Relaxed structures from a DFT study of Rh on Ta's site at the 1/2⟨111⟩ screw dislocation in Ta (Im-3m)

They can include metastable forms and reference structures, such as a clean host or a free molecule. Learned potentials proposed many of the starting structures, and made any amorphous part.

The defect in the dipole's cell (RhTa404), relaxed in PBEsol with the first 222 atoms held:
405
Lattice="20.1175 -20.9409 1.3583 20.1175 20.9409 -1.3583 0 0 8.5265" pbc="T T T"
Ta 20.804 17.443 -1.094
Ta 27.516 10.471 -0.531
Ta 23.479 8.151 -0.363
Ta 23.48 12.792 -0.355
Ta 19.458 5.823 -0.274
Ta 19.456 10.471 -0.34
Ta 19.476 1.164 -0.065
Ta 19.476 19.778 -0.01
Ta 15.485 -1.178 0.117
Ta 10.098 3.543 0.249
Ta 4.705 -1.177 0.336
Ta 30.211 5.833 0.265
Ta 11.452 -3.509 0.509
Ta 26.17 8.152 0.489
Ta 26.17 12.791 0.496
Ta 11.443 -8.153 0.598
Ta 18.118 8.146 0.607
Ta 22.138 10.472 0.596
Ta 8.746 1.156 0.714
Ta 4.737 3.485 0.741
Ta 22.137 5.828 0.661
Ta 22.138 15.115 0.682
Ta 18.129 3.491 0.756
Ta 7.401 -5.836 0.891
Ta 14.124 1.143 0.868
Ta 18.154 -1.172 1.024
Ta 32.905 5.837 1.008
Ta 18.167 -15.114 1.217
Ta 3.366 -3.504 1.169
Ta 7.351 -1.213 1.179
Ta 18.167 -10.471 1.303
Ta 14.141 -3.52 1.258
Ta 28.863 8.154 1.301
Ta 14.135 -12.79 1.402
Ta 14.135 -8.151 1.41
Ta 3.385 1.16 1.489
Ta 12.771 3.489 1.484
Ta 24.823 5.833 1.543
Ta 24.824 10.471 1.48
Ta 10.094 -10.47 1.628
Ta 10.095 -5.832 1.634
Ta 10.096 -1.192 1.639
Ta 16.785 5.818 1.579
Ta 20.797 8.15 1.568
Ta 20.796 12.794 1.581
Ta 24.825 15.109 1.56
Ta 20.803 3.499 1.711
Ta 20.804 17.443 1.748
Ta 16.803 1.158 1.829
Ta 20.829 -19.777 1.908
Ta 7.421 3.49 1.853
Ta 6.049 -3.521 2.023
Ta 16.822 -17.436 2.087
Ta 20.845 -15.119 2.147
Ta 16.823 -3.507 2.117
Ta 12.84 -1.213 2.105
Ta 31.56 8.154 2.078
Ta 16.825 -12.791 2.253
Ta 16.826 -8.151 2.261
Ta 2.035 -1.172 2.281
Ta 27.516 10.471 2.311
Ta 12.789 -10.47 2.43
Ta 12.789 -5.837 2.379
Ta 6.066 1.143 2.444
Ta 27.517 5.838 2.362
Ta 38.271 1.172 2.46
Ta 23.479 8.151 2.48
Ta 19.456 10.471 2.502
Ta 23.48 12.792 2.488
Ta 11.444 1.152 2.59
Ta 15.453 3.483 2.594
Ta 19.458 5.823 2.568
Ta 8.746 -8.153 2.663
Ta 8.739 -3.509 2.764
Ta 19.476 1.164 2.777
Ta 19.476 19.778 2.833
Ta 19.501 -17.442 2.993
Ta 15.485 -1.178 2.959
Ta 10.098 3.543 3.091
Ta 30.211 5.833 3.107
Ta 15.48 -15.108 3.181
Ta 19.509 -12.793 3.16
Ta 15.482 -5.833 3.197
Ta 4.705 -1.177 3.178
Ta 15.481 -10.47 3.261
Ta 26.17 8.152 3.331
Ta 26.17 12.791 3.339
Ta 11.443 -8.153 3.44
Ta 11.452 -3.509 3.352
Ta 18.118 8.146 3.449
Ta 22.138 10.472 3.438
Ta 22.137 5.828 3.503
Ta 22.138 15.115 3.524
Ta 8.746 1.156 3.556
Ta 4.737 3.485 3.583
Ta 18.129 3.491 3.598
Ta 7.401 -5.836 3.733
Ta 14.124 1.143 3.71
Ta 32.905 5.837 3.85
Ta 22.175 -17.45 3.944
Ta 18.154 -1.172 3.866
Ta 3.366 -3.504 4.011
Ta 7.351 -1.213 4.021
Ta 18.167 -15.114 4.059
Ta 18.167 -10.471 4.145
Ta 14.141 -3.52 4.1
Ta 28.863 8.154 4.143
Ta 14.135 -12.79 4.245
Ta 14.135 -8.151 4.252
Ta 3.385 1.16 4.331
Ta 12.771 3.489 4.326
Ta 24.824 10.471 4.322
Ta 16.785 5.818 4.422
Ta 24.823 5.833 4.386
Ta 20.797 8.15 4.41
Ta 20.796 12.794 4.423
Ta 24.825 15.109 4.402
Ta 10.094 -10.47 4.47
Ta 10.095 -5.832 4.476
Ta 10.096 -1.192 4.481
Ta 20.803 3.499 4.553
Ta 20.804 17.443 4.59
Ta 16.803 1.158 4.671
Ta 7.421 3.49 4.695
Ta 20.829 -19.777 4.751
Ta 16.822 -17.436 4.93
Ta 6.049 -3.521 4.865
Ta 12.84 -1.213 4.947
Ta 31.56 8.154 4.92
Ta 20.845 -15.119 4.989
Ta 16.823 -3.507 4.959
Ta 16.824 -12.791 5.095
Ta 16.826 -8.151 5.103
Ta 2.035 -1.172 5.123
Ta 12.789 -5.837 5.221
Ta 27.517 5.837 5.204
Ta 27.516 10.471 5.153
Ta 12.789 -10.47 5.272
Ta 6.066 1.143 5.286
Ta 38.271 1.172 5.302
Ta 23.479 8.151 5.322
Ta 19.456 10.471 5.344
Ta 23.48 12.792 5.33
Ta 11.444 1.152 5.432
Ta 15.453 3.483 5.436
Ta 19.458 5.823 5.41
Ta 8.746 -8.153 5.505
Ta 8.739 -3.509 5.606
Ta 19.476 1.164 5.619
Ta 19.476 19.778 5.675
Ta 19.501 -17.442 5.835
Ta 15.485 -1.178 5.801
Ta 10.098 3.543 5.934
Ta 30.211 5.833 5.949
Ta 15.48 -15.108 6.023
Ta 19.509 -12.793 6.002
Ta 15.482 -5.833 6.039
Ta 4.705 -1.177 6.02
Ta 15.481 -10.47 6.103
Ta 11.452 -3.509 6.194
Ta 26.17 8.152 6.173
Ta 26.17 12.791 6.181
Ta 11.443 -8.153 6.282
Ta 22.137 5.828 6.345
Ta 18.118 8.146 6.291
Ta 22.138 10.472 6.28
Ta 8.746 1.156 6.398
Ta 4.736 3.485 6.425
Ta 18.129 3.491 6.441
Ta 22.138 15.115 6.365
Ta 7.401 -5.836 6.575
Ta 14.124 1.143 6.553
Ta 18.154 -1.172 6.708
Ta 32.905 5.837 6.692
Ta 22.175 -17.45 6.786
Ta 18.167 -15.114 6.901
Ta 3.366 -3.504 6.854
Ta 14.141 -3.52 6.942
Ta 7.351 -1.213 6.863
Ta 18.167 -10.471 6.987
Ta 28.863 8.154 6.985
Ta 14.135 -12.79 7.087
Ta 14.135 -8.151 7.094
Ta 3.385 1.16 7.173
Ta 12.771 3.489 7.168
Ta 24.823 5.833 7.227
Ta 24.824 10.471 7.163
Ta 24.825 15.109 7.244
Ta 10.094 -10.47 7.313
Ta 10.095 -5.832 7.318
Ta 10.096 -1.192 7.323
Ta 16.785 5.818 7.263
Ta 20.797 8.15 7.252
Ta 20.796 12.794 7.264
Ta 20.803 3.499 7.395
Ta 16.803 1.158 7.513
Ta 7.421 3.49 7.536
Ta 20.829 -19.777 7.593
Ta 6.049 -3.521 7.707
Ta 16.822 -17.436 7.772
Ta 20.845 -15.119 7.831
Ta 16.823 -3.507 7.802
Ta 12.839 -1.213 7.789
Ta 31.56 8.154 7.762
Ta 16.824 -12.791 7.938
Ta 16.826 -8.151 7.946
Ta 2.035 -1.172 7.965
Ta 27.517 5.838 8.046
Ta 12.789 -10.47 8.114
Ta 12.789 -5.837 8.063
Ta 6.066 1.143 8.128
Ta 38.271 1.173 8.144
Ta 8.746 -8.153 8.347
Ta 11.444 1.152 8.274
Ta 15.453 3.483 8.277
Ta 8.739 -3.509 8.448
Ta 19.501 -17.442 8.678
Ta 19.508 -12.793 8.845
Ta 15.48 -15.108 8.865
Ta 15.481 -10.47 8.946
Ta 15.482 -5.833 8.882
Ta 22.175 -17.45 9.629
Ta 11.425 10.482 -0.602
Ta 15.442 8.145 -0.407
Ta 15.439 12.8 -0.395
Ta 23.483 3.506 -0.218
Ta 19.458 15.12 -0.25
Ta 34.255 3.52 -0.124
Ta 6.076 5.818 -0.019
Ta 30.207 1.188 0.267
Ta 10.093 8.154 0.265
Ta 27.547 -3.535 0.416
Ta 36.917 -1.16 0.406
Ta 27.546 -8.119 0.53
Ta 14.114 5.817 0.53
Ta 14.099 10.474 0.477
Ta 26.166 3.517 0.639
Ta 18.117 12.797 0.619
Ta 32.953 1.21 0.723
Ta 31.536 -5.831 0.788
Ta 18.128 17.451 0.794
Ta 22.156 1.17 0.876
Ta 26.192 -1.158 1.04
Ta 22.184 -3.492 1.147
Ta 8.749 5.829 1.103
Ta 18.171 -5.827 1.239
Ta 35.564 -3.486 1.15
Ta 31.551 -1.174 1.154
Ta 22.19 -12.795 1.278
Ta 22.194 -8.141 1.294
Ta 26.207 -10.459 1.42
Ta 26.188 -5.817 1.382
Ta 28.853 3.509 1.389
Ta 12.77 8.146 1.369
Ta 12.763 12.804 1.377
Ta 16.777 10.474 1.513
Ta 30.216 -8.154 1.644
Ta 35.599 1.176 1.56
Ta 16.781 15.125 1.602
Ta 30.208 -3.534 1.661
Ta 24.826 1.173 1.783
Ta 34.222 -5.815 1.908
Ta 20.833 -1.165 1.965
Ta 31.565 3.507 1.978
Ta 24.868 -3.489 2.149
Ta 20.852 -10.469 2.238
Ta 20.848 -5.821 2.178
Ta 28.859 -1.172 2.191
Ta 11.431 10.47 2.248
Ta 24.866 -12.794 2.29
Ta 24.873 -8.137 2.305
Ta 34.231 -1.147 2.286
Ta 11.441 5.825 2.25
Ta 15.443 8.144 2.435
Ta 15.439 12.801 2.446
Ta 28.872 -10.457 2.5
Ta 28.865 -5.826 2.465
Ta 27.467 1.212 2.634
Ta 23.483 3.506 2.623
Ta 19.458 15.12 2.592
Ta 34.255 3.519 2.718
Ta 6.076 5.816 2.824
Ta 32.879 -3.499 2.881
Ta 23.508 -1.16 2.914
Ta 19.504 -3.498 3.032
Ta 23.521 -15.122 3.133
Ta 30.207 1.193 3.11
Ta 10.093 8.149 3.108
Ta 23.529 -10.467 3.226
Ta 19.51 -8.149 3.174
Ta 23.519 -5.817 3.174
Ta 36.918 -1.16 3.248
Ta 27.541 -3.508 3.256
Ta 14.102 10.474 3.32
Ta 27.536 -12.792 3.361
Ta 27.542 -8.129 3.371
Ta 14.114 5.817 3.373
Ta 26.165 3.522 3.482
Ta 18.117 12.797 3.461
Ta 31.544 -5.824 3.638
Ta 32.954 1.214 3.566
Ta 18.129 17.452 3.636
Ta 22.152 1.172 3.719
Ta 26.186 -1.144 3.881
Ta 8.749 5.829 3.947
Ta 22.182 -3.49 3.989
Ta 35.565 -3.484 3.993
Ta 31.551 -1.164 4.003
Ta 22.188 -12.795 4.121
Ta 22.193 -8.143 4.138
Ta 18.171 -5.827 4.082
Ta 26.205 -5.814 4.214
Ta 28.854 3.51 4.232
Ta 12.768 8.149 4.21
Ta 12.761 12.803 4.226
Ta 26.2 -10.469 4.261
Ta 35.601 1.178 4.404
Ta 16.777 10.472 4.355
Ta 16.784 15.126 4.444
Ta 30.205 -8.13 4.485
Ta 30.198 -3.553 4.502
Ta 24.822 1.178 4.622
Ta 34.232 -5.814 4.748
Ta 20.833 -1.165 4.808
Ta 31.567 3.508 4.821
Ta 20.853 -5.821 5.019
Ta 24.858 -3.49 4.995
Ta 28.867 -1.166 5.035
Ta 24.864 -12.797 5.13
Ta 20.852 -10.468 5.082
Ta 34.233 -1.148 5.129
Ta 11.44 5.827 5.093
Ta 11.425 10.482 5.089
Ta 24.871 -8.133 5.152
Ta 28.878 -10.455 5.345
Ta 15.441 8.144 5.278
Ta 15.438 12.802 5.29
Ta 28.864 -5.829 5.356
Ta 19.457 15.12 5.434
Ta 27.466 1.21 5.475
Ta 23.484 3.505 5.466
Ta 34.256 3.519 5.561
Ta 32.873 -3.498 5.725
Ta 6.077 5.818 5.667
Ta 23.511 -1.161 5.757
Ta 19.505 -3.498 5.875
Ta 23.521 -15.122 5.976
Ta 19.51 -8.148 6.017
Ta 23.532 -5.816 6.013
Ta 30.206 1.192 5.952
Ta 10.093 8.154 5.95
Ta 23.533 -10.467 6.069
Ta 27.529 -3.484 6.094
Ta 36.917 -1.16 6.091
Ta 27.536 -12.788 6.203
Ta 27.532 -8.151 6.211
Ta 14.114 5.816 6.214
Ta 14.101 10.474 6.161
Ta 26.166 3.519 6.325
Ta 18.115 12.797 6.303
Ta 32.95 1.207 6.407
Ta 31.557 -5.828 6.471
Ta 18.127 17.451 6.479
Ta 22.154 1.17 6.562
Ta 26.194 -1.154 6.729
Ta 22.184 -3.491 6.832
Ta 35.562 -3.486 6.835
Ta 31.545 -1.176 6.839
Ta 8.749 5.829 6.788
Ta 18.17 -5.827 6.923
Ta 22.189 -12.793 6.963
Ta 22.193 -8.143 6.978
Ta 26.207 -10.458 7.111
Ta 26.222 -5.819 7.067
Ta 28.853 3.507 7.075
Ta 12.769 8.149 7.053
Ta 12.757 12.805 7.064
Ta 35.599 1.176 7.246
Ta 16.777 10.472 7.196
Ta 30.2 -8.117 7.326
Ta 30.201 -3.584 7.349
Ta 16.779 15.125 7.285
Ta 24.825 1.174 7.466
Ta 34.217 -5.815 7.595
Ta 20.833 -1.165 7.651
Ta 31.565 3.506 7.663
Ta 24.874 -3.497 7.837
Ta 20.852 -10.469 7.924
Ta 20.854 -5.822 7.862
Ta 28.874 -1.192 7.884
Ta 11.44 5.828 7.934
Ta 24.865 -12.794 7.973
Ta 24.877 -8.133 7.993
Ta 34.231 -1.149 7.969
Ta 28.875 -10.447 8.185
Rh 28.865 -5.842 8.176
Ta 27.47 1.201 8.319
Ta 32.868 -3.504 8.567
Ta 23.511 -1.163 8.6
Ta 19.507 -3.498 8.716
Ta 23.52 -15.123 8.818
Ta 23.53 -10.467 8.912
Ta 19.512 -8.149 8.858
Ta 23.533 -5.817 8.851
Ta 27.536 -12.789 9.045

The defect in the dipole's cell (RhTa404), relaxed in PBEsol with the first 222 atoms held:
405
Lattice="20.1175 -20.9409 1.3583 20.1175 20.9409 -1.3583 0 0 8.5265" pbc="T T T"
Ta 20.804 17.443 -1.094
Ta 27.516 10.471 -0.531
Ta 15.443 8.143 -0.408
Ta 23.479 8.151 -0.363
Ta 15.443 12.799 -0.393
Ta 23.48 12.792 -0.355
Ta 19.456 10.471 -0.34
Ta 19.46 15.12 -0.248
Ta 34.257 3.521 -0.124
Ta 6.075 5.815 -0.018
Ta 19.476 19.778 -0.01
Ta 10.098 3.543 0.249
Ta 4.705 -1.177 0.336
Ta 36.921 -1.159 0.41
Ta 11.452 -3.509 0.509
Ta 14.115 5.815 0.529
Ta 26.17 8.152 0.489
Ta 14.104 10.471 0.475
Ta 26.17 12.791 0.496
Ta 11.443 -8.153 0.598
Ta 18.118 8.146 0.607
Ta 22.138 10.472 0.596
Ta 18.118 12.797 0.62
Ta 8.746 1.156 0.714
Ta 4.737 3.485 0.741
Ta 22.138 15.115 0.682
Ta 18.13 17.451 0.797
Ta 7.401 -5.836 0.891
Ta 14.124 1.143 0.868
Ta 32.905 5.837 1.008
Ta 8.749 5.826 1.104
Ta 18.167 -15.114 1.217
Ta 3.366 -3.504 1.169
Ta 7.351 -1.213 1.179
Ta 28.863 8.154 1.301
Ta 14.135 -12.79 1.402
Ta 14.135 -8.151 1.41
Ta 12.771 8.145 1.365
Ta 3.385 1.16 1.489
Ta 12.771 3.489 1.484
Ta 16.779 10.472 1.513
Ta 24.824 10.471 1.48
Ta 10.094 -10.47 1.628
Ta 10.095 -5.832 1.634
Ta 10.096 -1.192 1.639
Ta 35.601 1.178 1.563
Ta 16.785 5.818 1.579
Ta 20.797 8.15 1.568
Ta 20.796 12.794 1.581
Ta 16.786 15.125 1.607
Ta 24.825 15.109 1.56
Ta 20.804 17.443 1.748
Ta 20.829 -19.777 1.908
Ta 7.421 3.49 1.853
Ta 6.049 -3.521 2.023
Ta 16.822 -17.436 2.087
Ta 20.845 -15.119 2.147
Ta 12.84 -1.213 2.105
Ta 31.56 8.154 2.078
Ta 11.442 5.825 2.249
Ta 16.825 -12.791 2.253
Ta 2.035 -1.172 2.281
Ta 27.516 10.471 2.311
Ta 12.789 -10.47 2.43
Ta 12.789 -5.837 2.379
Ta 6.066 1.143 2.444
Ta 15.443 8.143 2.435
Ta 15.443 12.799 2.449
Ta 38.271 1.172 2.46
Ta 23.479 8.151 2.48
Ta 19.456 10.471 2.502
Ta 23.48 12.792 2.488
Ta 11.444 1.152 2.59
Ta 15.453 3.483 2.594
Ta 19.46 15.12 2.594
Ta 8.746 -8.153 2.663
Ta 34.257 3.521 2.718
Ta 8.739 -3.509 2.764
Ta 6.075 5.815 2.825
Ta 19.476 19.778 2.833
Ta 19.501 -17.442 2.993
Ta 23.519 -15.124 3.134
Ta 10.098 3.543 3.091
Ta 15.48 -15.108 3.181
Ta 4.705 -1.177 3.178
Ta 15.481 -10.47 3.261
Ta 36.921 -1.159 3.252
Ta 26.17 8.152 3.331
Ta 14.104 10.471 3.317
Ta 26.17 12.791 3.339
Ta 11.443 -8.153 3.44
Ta 11.452 -3.509 3.352
Ta 14.115 5.815 3.371
Ta 18.118 8.146 3.449
Ta 22.138 10.472 3.438
Ta 18.118 12.796 3.462
Ta 22.138 15.115 3.524
Ta 8.746 1.156 3.556
Ta 4.737 3.485 3.583
Ta 18.13 17.451 3.639
Ta 7.401 -5.836 3.733
Ta 14.124 1.143 3.71
Ta 32.905 5.837 3.85
Ta 22.175 -17.45 3.944
Ta 8.749 5.826 3.946
Ta 3.366 -3.504 4.011
Ta 7.351 -1.213 4.021
Ta 18.167 -15.114 4.059
Ta 28.863 8.154 4.143
Ta 14.135 -12.79 4.245
Ta 12.771 8.145 4.207
Ta 14.135 -8.151 4.252
Ta 3.385 1.16 4.331
Ta 12.771 3.489 4.326
Ta 24.824 10.471 4.322
Ta 35.601 1.178 4.405
Ta 16.785 5.818 4.422
Ta 20.797 8.15 4.41
Ta 16.779 10.472 4.355
Ta 20.796 12.794 4.423
Ta 16.786 15.125 4.449
Ta 24.825 15.109 4.402
Ta 10.094 -10.47 4.47
Ta 10.095 -5.832 4.476
Ta 10.096 -1.192 4.481
Ta 20.804 17.443 4.59
Ta 7.421 3.49 4.695
Ta 20.829 -19.777 4.751
Ta 16.822 -17.436 4.93
Ta 6.049 -3.521 4.865
Ta 12.84 -1.213 4.947
Ta 31.56 8.154 4.92
Ta 20.845 -15.119 4.989
Ta 16.824 -12.791 5.095
Ta 2.035 -1.172 5.123
Ta 11.441 5.825 5.091
Ta 12.789 -5.837 5.221
Ta 27.516 10.471 5.153
Ta 12.789 -10.47 5.272
Ta 6.066 1.143 5.286
Ta 38.271 1.172 5.302
Ta 15.443 8.143 5.277
Ta 23.479 8.151 5.322
Ta 19.456 10.471 5.344
Ta 15.443 12.799 5.292
Ta 23.48 12.792 5.33
Ta 11.444 1.152 5.432
Ta 15.453 3.483 5.436
Ta 19.46 15.12 5.436
Ta 8.746 -8.153 5.505
Ta 8.739 -3.509 5.606
Ta 34.257 3.521 5.56
Ta 6.075 5.815 5.667
Ta 19.476 19.778 5.675
Ta 19.501 -17.442 5.835
Ta 10.098 3.543 5.934
Ta 15.48 -15.108 6.023
Ta 23.519 -15.124 5.976
Ta 4.705 -1.177 6.02
Ta 15.481 -10.47 6.103
Ta 36.921 -1.159 6.094
Ta 11.452 -3.509 6.194
Ta 14.115 5.815 6.213
Ta 26.17 8.152 6.173
Ta 14.104 10.471 6.159
Ta 26.17 12.791 6.181
Ta 11.443 -8.153 6.282
Ta 18.118 8.146 6.291
Ta 22.138 10.472 6.28
Ta 18.118 12.796 6.304
Ta 8.746 1.156 6.398
Ta 4.736 3.485 6.425
Ta 22.138 15.115 6.365
Ta 18.13 17.451 6.481
Ta 7.401 -5.836 6.575
Ta 14.124 1.143 6.553
Ta 32.905 5.837 6.692
Ta 22.175 -17.45 6.786
Ta 8.749 5.826 6.788
Ta 18.167 -15.114 6.901
Ta 3.366 -3.504 6.854
Ta 7.351 -1.213 6.863
Ta 12.771 8.145 7.049
Ta 28.863 8.154 6.985
Ta 14.135 -12.79 7.087
Ta 14.135 -8.151 7.094
Ta 3.385 1.16 7.173
Ta 35.601 1.178 7.247
Ta 12.771 3.489 7.168
Ta 16.779 10.472 7.197
Ta 24.824 10.471 7.163
Ta 24.825 15.109 7.244
Ta 10.094 -10.47 7.313
Ta 10.095 -5.832 7.318
Ta 10.096 -1.192 7.323
Ta 16.785 5.818 7.263
Ta 20.797 8.15 7.252
Ta 20.796 12.794 7.264
Ta 16.786 15.125 7.291
Ta 7.421 3.49 7.536
Ta 20.829 -19.777 7.593
Ta 6.049 -3.521 7.707
Ta 16.822 -17.436 7.772
Ta 20.845 -15.119 7.831
Ta 12.839 -1.213 7.789
Ta 31.56 8.154 7.762
Ta 16.824 -12.791 7.938
Ta 11.442 5.825 7.933
Ta 2.035 -1.172 7.965
Ta 12.789 -10.47 8.114
Ta 12.789 -5.837 8.063
Ta 6.066 1.143 8.128
Ta 38.271 1.173 8.144
Ta 8.746 -8.153 8.347
Ta 11.444 1.152 8.274
Ta 15.453 3.483 8.277
Ta 8.739 -3.509 8.448
Ta 19.501 -17.442 8.678
Ta 23.519 -15.124 8.819
Ta 15.48 -15.108 8.865
Ta 15.481 -10.47 8.946
Ta 22.175 -17.45 9.629
Ta 11.429 10.474 -0.602
Ta 19.46 5.821 -0.274
Ta 23.484 3.499 -0.216
Ta 19.483 1.158 -0.065
Ta 15.489 -1.179 0.118
Ta 30.201 1.191 0.271
Ta 30.209 5.831 0.267
Ta 10.093 8.148 0.263
Ta 27.504 -3.491 0.399
Ta 27.527 -8.133 0.531
Ta 26.164 3.512 0.646
Ta 32.953 1.213 0.718
Ta 22.138 5.824 0.661
Ta 31.55 -5.823 0.789
Ta 18.132 3.489 0.755
Ta 22.158 1.159 0.873
Ta 18.162 -1.175 1.027
Ta 26.182 -1.145 1.044
Ta 18.174 -5.823 1.241
Ta 22.171 -3.49 1.159
Ta 35.568 -3.484 1.156
Ta 31.556 -1.155 1.187
Ta 22.188 -12.793 1.277
Ta 18.169 -10.47 1.302
Ta 22.194 -8.133 1.284
Ta 14.143 -3.52 1.26
Ta 26.2 -10.463 1.425
Ta 26.197 -5.827 1.378
Ta 28.852 3.509 1.397
Ta 12.768 12.8 1.378
Ta 24.823 5.83 1.544
Ta 30.205 -8.142 1.634
Ta 30.195 -3.542 1.63
Ta 20.807 3.493 1.711
Ta 16.807 1.156 1.829
Ta 24.82 1.162 1.784
Ta 34.229 -5.814 1.912
Ta 20.845 -1.17 1.965
Ta 31.566 3.507 1.98
Ta 16.825 -3.506 2.122
Ta 24.85 -3.487 2.126
Ta 20.852 -10.465 2.236
Ta 20.857 -5.816 2.172
Ta 28.851 -1.161 2.155
Ta 11.431 10.471 2.24
Ta 24.862 -12.795 2.291
Ta 16.829 -8.149 2.261
Ta 24.859 -8.132 2.304
Ta 34.239 -1.142 2.295
Ta 27.516 5.836 2.366
Ta 28.875 -10.47 2.503
Ta 28.856 -5.821 2.485
Ta 23.484 3.503 2.624
Ta 19.46 5.821 2.567
Ta 27.467 1.214 2.653
Ta 19.479 1.161 2.777
Ta 32.879 -3.488 2.88
Ta 23.516 -1.173 2.908
Ta 19.501 -3.499 3.042
Ta 15.486 -1.178 2.961
Ta 30.203 1.189 3.113
Ta 30.21 5.832 3.11
Ta 10.093 8.148 3.106
Ta 19.51 -12.79 3.159
Ta 23.528 -10.466 3.225
Ta 19.511 -8.145 3.17
Ta 15.483 -5.833 3.199
Ta 23.527 -5.804 3.156
Ta 27.519 -3.488 3.246
Ta 27.534 -12.796 3.362
Ta 27.534 -8.146 3.38
Ta 26.163 3.515 3.488
Ta 22.138 5.828 3.503
Ta 31.551 -5.824 3.63
Ta 32.953 1.212 3.56
Ta 18.129 3.49 3.598
Ta 22.15 1.173 3.715
Ta 18.159 -1.173 3.87
Ta 26.177 -1.157 3.883
Ta 22.192 -3.489 3.992
Ta 35.568 -3.485 3.998
Ta 31.555 -1.156 4.029
Ta 22.188 -12.795 4.12
Ta 18.168 -10.47 4.145
Ta 22.186 -8.145 4.125
Ta 18.173 -5.826 4.086
Ta 14.143 -3.52 4.102
Ta 26.183 -5.796 4.216
Ta 28.851 3.506 4.24
Ta 12.768 12.799 4.22
Ta 26.2 -10.466 4.267
Ta 24.824 5.83 4.388
Ta 30.208 -8.142 4.478
Ta 30.21 -3.543 4.47
Ta 20.803 3.498 4.55
Ta 24.822 1.17 4.629
Ta 16.807 1.156 4.672
Ta 34.229 -5.815 4.754
Ta 20.837 -1.171 4.81
Ta 31.566 3.506 4.821
Ta 20.856 -5.813 5.018
Ta 16.829 -3.507 4.964
Ta 24.849 -3.481 5.011
Ta 28.851 -1.162 5.002
Ta 24.863 -12.796 5.135
Ta 20.85 -10.469 5.077
Ta 16.828 -8.148 5.104
Ta 24.864 -8.127 5.149
Ta 34.239 -1.143 5.136
Ta 11.428 10.473 5.083
Ta 27.517 5.836 5.209
Ta 28.872 -10.465 5.342
Ta 28.85 -5.817 5.331
Ta 19.461 5.82 5.41
Ta 27.461 1.203 5.493
Ta 23.482 3.499 5.467
Ta 19.483 1.16 5.619
Ta 32.883 -3.49 5.723
Ta 23.495 -1.145 5.746
Ta 15.488 -1.179 5.804
Ta 19.518 -3.498 5.882
Ta 10.093 8.148 5.947
Ta 19.51 -12.79 6.002
Ta 19.514 -8.145 6.014
Ta 15.484 -5.831 6.042
Ta 23.516 -5.823 5.988
Ta 30.204 1.189 5.955
Ta 30.21 5.832 5.951
Ta 23.527 -10.462 6.068
Ta 27.531 -3.488 6.086
Ta 27.534 -12.793 6.205
Ta 27.527 -8.131 6.222
Ta 26.163 3.513 6.33
Ta 22.14 5.825 6.346
Ta 32.953 1.211 6.403
Ta 18.131 3.488 6.441
Ta 31.549 -5.821 6.473
Ta 22.158 1.16 6.564
Ta 18.162 -1.175 6.713
Ta 26.168 -1.167 6.729
Ta 22.212 -3.495 6.84
Ta 35.567 -3.485 6.84
Ta 18.174 -5.825 6.925
Ta 14.142 -3.52 6.944
Ta 31.556 -1.159 6.871
Ta 22.189 -12.792 6.962
Ta 18.169 -10.469 6.987
Ta 22.193 -8.134 6.975
Ta 26.199 -10.461 7.109
Ta 26.171 -5.779 7.053
Ta 28.85 3.505 7.082
Ta 12.767 12.799 7.061
Ta 24.823 5.829 7.23
Ta 30.206 -8.14 7.318
Ta 30.192 -3.541 7.318
Ta 20.807 3.495 7.394
Ta 16.807 1.156 7.514
Ta 24.826 1.153 7.472
Ta 34.227 -5.814 7.597
Ta 20.852 -1.177 7.653
Ta 31.564 3.506 7.664
Ta 16.83 -3.507 7.807
Rh 24.845 -3.489 7.832
Ta 28.843 -1.167 7.842
Ta 20.852 -10.465 7.919
Ta 16.829 -8.148 7.946
Ta 20.863 -5.812 7.859
Ta 24.863 -12.794 7.976
Ta 24.862 -8.118 7.989
Ta 34.237 -1.143 7.979
Ta 27.515 5.834 8.05
Ta 28.873 -10.465 8.186
Ta 28.844 -5.809 8.169
Ta 27.461 1.198 8.332
Ta 32.877 -3.49 8.564
Ta 23.525 -1.193 8.597
Ta 19.516 -3.499 8.717
Ta 19.51 -12.792 8.844
Ta 23.532 -5.788 8.836
Ta 23.527 -10.463 8.909
Ta 19.512 -8.145 8.856
Ta 15.485 -5.832 8.884
Ta 27.533 -12.793 9.046
